Relaxed structures: F-43m SiGe(110) on Fm-3m CaS(100)

3 cells of SiGe(110) on 4 of CaS(100), with [001] along [001]; the film is strained by +2.8% and −3.1% in the plane and −0.3% along its normal. The learned potential PET-MAD placed the film on the substrate, for up to three pairs of terminations. DFT then relaxed up to 6 Å on each side of the interface, with the rest of the substrate held and the rest of the film rigid, and the same atoms of each slab alone.

The interface (Ca28Ge36H6S28Si36), relaxed in r2SCAN+rVV10:
134
Lattice="4.0193 4.0193 0 -8.0386 8.0386 0 0 0 56" pbc="T T F"
S -2.006 2.008 6.714
S -6.026 6.027 6.714
S -2.006 6.027 6.714
S -6.026 10.046 6.714
Ca -4.016 4.017 6.795
Ca 0.003 4.017 6.795
Ca -8.035 8.036 6.795
Ca -4.016 8.036 6.795
S 0 -0.001 9.589
Ca -2.007 2.009 9.554
S -4.019 4.019 9.589
S 0 4.019 9.589
Ca -6.027 6.028 9.554
Ca -2.007 6.028 9.554
S -4.019 8.038 9.589
Ca -6.027 10.047 9.554
Ca 0 0 12.411
S -2.01 2.01 12.411
S 2.01 2.01 12.411
Ca -4.019 4.019 12.411
Ca 0 4.019 12.411
S -6.029 6.029 12.411
S -2.01 6.029 12.411
Ca -4.019 8.039 12.411
S 0 0 15.254
Ca -2.01 2.01 15.254
Ca 2.01 2.01 15.254
S -4.019 4.019 15.254
S 0 4.019 15.254
Ca -6.029 6.029 15.254
Ca -2.01 6.029 15.254
S -4.019 8.039 15.254
Ca 0 0 18.096
S -2.01 2.01 18.096
S 2.01 2.01 18.096
Ca -4.019 4.019 18.096
Ca 0 4.019 18.096
S -6.029 6.029 18.096
S -2.01 6.029 18.096
Ca -4.019 8.039 18.096
Ca -1.988 2.02 20.889
Ca 2.001 2.018 20.893
S -0.032 4.09 20.913
Ca -2.009 6.041 20.901
S -3.979 12.014 20.882
S -4.043 4.054 21.028
S -4.005 7.991 21.03
Ca -2.025 10.026 20.972
S -1.937 2.056 23.543
S 1.96 2.047 23.559
Ca -0.033 0.078 23.734
Ca 0.108 4.008 23.802
Ca -3.91 3.942 23.934
Ca -4.192 8.097 23.959
S -1.98 9.916 24.247
S -2.076 6.061 24.391
Ge 0.65 6.574 26.518
Ge 3.266 3.718 26.562
Si -1.714 6.747 26.55
Ge -2.41 9.08 26.634
Si -4.761 9.367 26.558
Si 1.086 4.328 27.064
Ge -2.869 5.761 28.453
Si -5.21 6.087 28.47
Si 0.141 0.682 28.56
Ge -0.218 3.032 28.555
Si -2.55 3.407 28.581
Ge -5.534 8.422 28.579
Ge -2.187 9.095 30.448
Ge 3.164 3.732 30.498
Si 0.815 4.072 30.495
Ge 0.473 6.427 30.501
Si -1.884 6.74 30.451
Si -4.547 9.415 30.505
Si 0.135 0.709 32.434
Ge -0.187 3.068 32.435
Si -2.545 3.388 32.434
Ge -2.867 5.748 32.435
Si -5.224 6.068 32.434
Ge -5.546 8.427 32.435
Ge 3.162 3.738 34.385
Si 0.805 4.058 34.385
Ge 0.483 6.418 34.385
Si -1.875 6.738 34.385
Ge -2.197 9.097 34.385
Si -4.554 9.417 34.385
Si 0.135 0.709 36.335
Ge -0.187 3.068 36.335
Si -2.545 3.388 36.335
Ge -2.867 5.748 36.335
Si -5.224 6.068 36.335
Ge -5.546 8.427 36.335
Ge 3.162 3.738 38.285
Si 0.805 4.058 38.285
Ge 0.483 6.418 38.285
Si -1.875 6.738 38.285
Ge -2.197 9.097 38.285
Si -4.554 9.417 38.285
Si 0.135 0.709 40.235
Ge -0.187 3.068 40.235
Si -2.545 3.388 40.235
Ge -2.867 5.748 40.235
Si -5.224 6.068 40.235
Ge -5.546 8.427 40.235
Ge 3.162 3.738 42.185
Si 0.805 4.058 42.185
Ge 0.483 6.418 42.185
Si -1.875 6.738 42.185
Ge -2.197 9.097 42.185
Si -4.554 9.417 42.185
Si 0.138 0.707 44.133
Ge -0.182 3.066 44.132
Si -2.542 3.386 44.133
Ge -2.862 5.746 44.132
Si -5.221 6.066 44.133
Ge -5.541 8.425 44.132
Ge 3.169 3.733 46.079
Si 0.815 4.059 46.079
Ge 0.49 6.413 46.079
Si -1.865 6.738 46.079
Ge -2.19 9.092 46.079
Si -4.544 9.418 46.079
Si 0.154 0.717 47.997
Ge -0.196 3.047 47.981
Si -2.526 3.397 47.997
Ge -2.875 5.726 47.981
Si -5.205 6.076 47.997
Ge -5.555 8.406 47.981
H 3.573 4.141 49.228
H 0.894 6.82 49.228
H -1.786 9.5 49.228
H 0.412 3.661 49.253
H -2.268 6.341 49.253
H -4.947 9.02 49.253

The strained slab of F-43m SiGe(110) alone (Ge36H6Si36), relaxed in r2SCAN+rVV10:
78
Lattice="4.0193 4.0193 0 -8.0386 8.0386 0 0 0 36" pbc="T T F"
Ge 3.297 3.893 6.555
Ge 0.618 6.573 6.555
Ge -2.062 9.253 6.555
Si 1.108 4.384 7.328
Si -1.572 7.064 7.328
Si -4.252 9.743 7.328
Si 0.111 0.703 8.707
Si -2.568 3.383 8.707
Si -5.248 6.062 8.707
Ge -0.215 3.057 8.761
Ge -2.895 5.736 8.761
Ge -5.574 8.416 8.761
Ge 3.174 3.768 10.699
Si 0.811 4.085 10.714
Ge 0.494 6.448 10.699
Si -1.869 6.764 10.714
Ge -2.185 9.127 10.699
Si -4.548 9.444 10.714
Si 0.134 0.729 12.664
Ge -0.188 3.089 12.664
Si -2.546 3.409 12.664
Ge -2.868 5.768 12.664
Si -5.225 6.088 12.664
Ge -5.547 8.448 12.664
Ge 3.161 3.759 14.614
Si 0.804 4.079 14.614
Ge 0.482 6.438 14.614
Si -1.876 6.758 14.614
Ge -2.198 9.118 14.614
Si -4.555 9.438 14.614
Si 0.134 0.729 16.564
Ge -0.188 3.089 16.564
Si -2.546 3.409 16.564
Ge -2.868 5.768 16.564
Si -5.225 6.088 16.564
Ge -5.547 8.448 16.564
Ge 3.161 3.759 18.514
Si 0.804 4.079 18.514
Ge 0.482 6.438 18.514
Si -1.876 6.758 18.514
Ge -2.198 9.118 18.514
Si -4.555 9.438 18.514
Si 0.134 0.729 20.464
Ge -0.188 3.089 20.464
Si -2.546 3.409 20.464
Ge -2.868 5.768 20.464
Si -5.225 6.088 20.464
Ge -5.547 8.448 20.464
Ge 3.161 3.759 22.415
Si 0.804 4.079 22.414
Ge 0.482 6.438 22.415
Si -1.876 6.758 22.414
Ge -2.198 9.118 22.415
Si -4.555 9.438 22.414
Si 0.137 0.727 24.362
Ge -0.183 3.087 24.361
Si -2.542 3.407 24.362
Ge -2.862 5.766 24.361
Si -5.222 6.087 24.362
Ge -5.542 8.446 24.361
Ge 3.168 3.754 26.308
Si 0.814 4.079 26.308
Ge 0.489 6.433 26.308
Si -1.866 6.759 26.308
Ge -2.191 9.113 26.308
Si -4.545 9.438 26.308
Si 0.153 0.738 28.227
Ge -0.197 3.068 28.21
Si -2.526 3.417 28.227
Ge -2.876 5.747 28.21
Si -5.206 6.097 28.227
Ge -5.556 8.427 28.21
H 0.411 3.682 29.483
H 3.572 4.161 29.457
H -2.269 6.361 29.483
H 0.893 6.841 29.457
H -4.948 9.041 29.483
H -1.787 9.52 29.457
